Relaxed point defects in SiC (R3m)

Each is one defect in a periodic cell, named by the atoms that it adds and removes. Nearby atoms may have rearranged, and its site needn't be the most stable one. Unless it was free, the lattice is the bulk crystal's, which may come from another functional.

One C vacancy (C71Si72, charge +1, atomic moments summing to 0.5 μB), loosely relaxed in r2SCAN:
143
Lattice="-4.6186 -7.9997 0 4.6186 -7.9997 0 1.5395 0.8889 20.1372" pbc="T T T"
Si -4.545 -8.035 0.015
Si -1.459 -2.725 0.027
C 1.573 -8.022 1.805
C 1.541 -13.341 1.863
C 0.008 -10.672 1.857
C 3.094 -10.677 1.885
C -1.533 -8.009 1.857
C 4.622 -8.02 1.873
C 0.007 -5.343 1.857
C 3.083 -5.343 1.857
C 1.548 -2.676 1.863
Si -0.003 -12.45 2.498
Si -1.536 -9.788 2.5
Si 1.542 -9.788 2.49
Si -3.068 -7.116 2.504
Si 0.006 -7.121 2.48
Si 3.081 -7.117 2.491
Si -1.536 -4.468 2.509
Si 1.542 -4.454 2.5
Si 0.012 -1.796 2.517
C -0.01 -12.45 4.383
C -1.548 -9.785 4.385
C 1.532 -9.782 4.378
C -3.088 -7.118 4.386
C -0.001 -7.123 4.372
C 3.07 -7.12 4.378
C -1.548 -4.455 4.39
C 1.531 -4.451 4.385
C -0.006 -1.786 4.395
Si 1.531 -13.338 5.018
Si -0.005 -10.672 5.015
Si 3.074 -10.673 5.018
Si -1.541 -8.009 5.012
Si 1.538 -8.008 5.015
Si 4.613 -8.007 5.018
Si -0.001 -5.342 5.014
Si 3.073 -5.34 5.015
Si 1.537 -2.675 5.021
C 1.531 -13.337 6.9
C -0.008 -10.669 6.898
C 3.07 -10.67 6.9
C -1.546 -8.002 6.896
C 1.532 -8.003 6.898
C 4.61 -8.003 6.9
C -0.008 -5.339 6.897
C 3.071 -5.338 6.899
C 1.532 -2.67 6.901
Si -0.005 -14.225 7.53
Si -1.544 -11.559 7.528
Si 1.534 -11.558 7.529
Si -3.083 -8.891 7.528
Si -0.005 -8.891 7.529
Si 3.074 -8.891 7.53
Si -1.545 -6.225 7.529
Si 1.534 -6.225 7.53
Si -0.005 -3.56 7.528
C -0.006 -14.222 9.416
C -1.544 -11.555 9.415
C 1.534 -11.555 9.415
C -3.084 -8.888 9.415
C -0.005 -8.889 9.416
C 3.073 -8.889 9.417
C -1.546 -6.222 9.416
C 1.534 -6.222 9.417
C -0.006 -3.555 9.415
Si -0.002 -12.443 10.041
Si -1.541 -9.777 10.042
Si 1.537 -9.777 10.043
Si -3.082 -7.11 10.042
Si -0.004 -7.111 10.043
Si 3.077 -7.11 10.043
Si -1.542 -4.444 10.042
Si 1.537 -4.443 10.042
Si -0.002 -1.777 10.042
C -0.001 -12.441 11.931
C -1.541 -9.774 11.933
C 1.539 -9.774 11.933
C -3.081 -7.107 11.933
C -0.004 -7.108 11.936
C 3.076 -7.107 11.933
C -1.541 -4.441 11.933
C 1.537 -4.439 11.934
C -0.001 -1.774 11.934
Si 4.62 -7.995 12.55
Si 1.542 -13.328 12.553
Si 0.003 -10.664 12.553
Si 3.082 -10.662 12.554
Si -1.541 -7.998 12.558
Si 1.54 -7.996 12.554
Si 0.001 -5.329 12.555
Si 3.081 -5.327 12.552
Si 1.542 -2.659 12.557
C 1.543 -13.327 14.448
C 0.004 -10.661 14.444
C 3.083 -10.66 14.45
C 1.538 -7.993 14.448
C 4.614 -7.989 14.446
C 0 -5.326 14.446
C 3.077 -5.323 14.445
C -1.546 -7.996 14.457
C 1.54 -2.653 14.455
Si 1.546 -11.549 15.072
Si 0.001 -8.885 15.07
Si 3.081 -8.88 15.062
Si -1.534 -6.216 15.073
Si 1.542 -6.213 15.069
Si 4.62 -6.21 15.058
Si 0.007 -3.55 15.075
Si 3.085 -3.543 15.069
Si 1.528 -0.874 15.082
C 1.553 -11.548 16.974
C -0.004 -8.885 16.965
C 3.066 -8.882 16.977
C -1.532 -6.218 16.972
C 1.544 -6.213 16.967
C 4.617 -6.185 16.968
C 0.01 -3.547 16.973
C 3.085 -3.533 16.964
C 1.513 -0.863 17.022
Si 1.548 -13.326 17.585
Si 0.007 -10.661 17.591
Si 3.09 -10.662 17.589
Si -1.537 -7.992 17.592
Si 1.521 -7.99 17.58
Si 4.56 -7.945 17.559
Si 0.002 -5.326 17.59
Si 3.068 -5.305 17.582
Si 1.542 -2.662 17.599
C 1.523 -13.369 19.477
C 0.025 -10.675 19.48
C 3.108 -10.634 19.481
C -1.515 -8.024 19.478
C 1.528 -8.009 19.464
C 0.008 -5.335 19.48
C 3.077 -5.306 19.464
C 1.577 -2.686 19.484
Si 3.022 -7.064 20.042
Si -1.514 -9.798 20.12
Si 1.547 -9.776 20.117
Si 0.004 -7.106 20.12
Si -1.521 -4.456 20.128
Si 1.542 -4.449 20.117
Si 4.616 -4.446 20.115
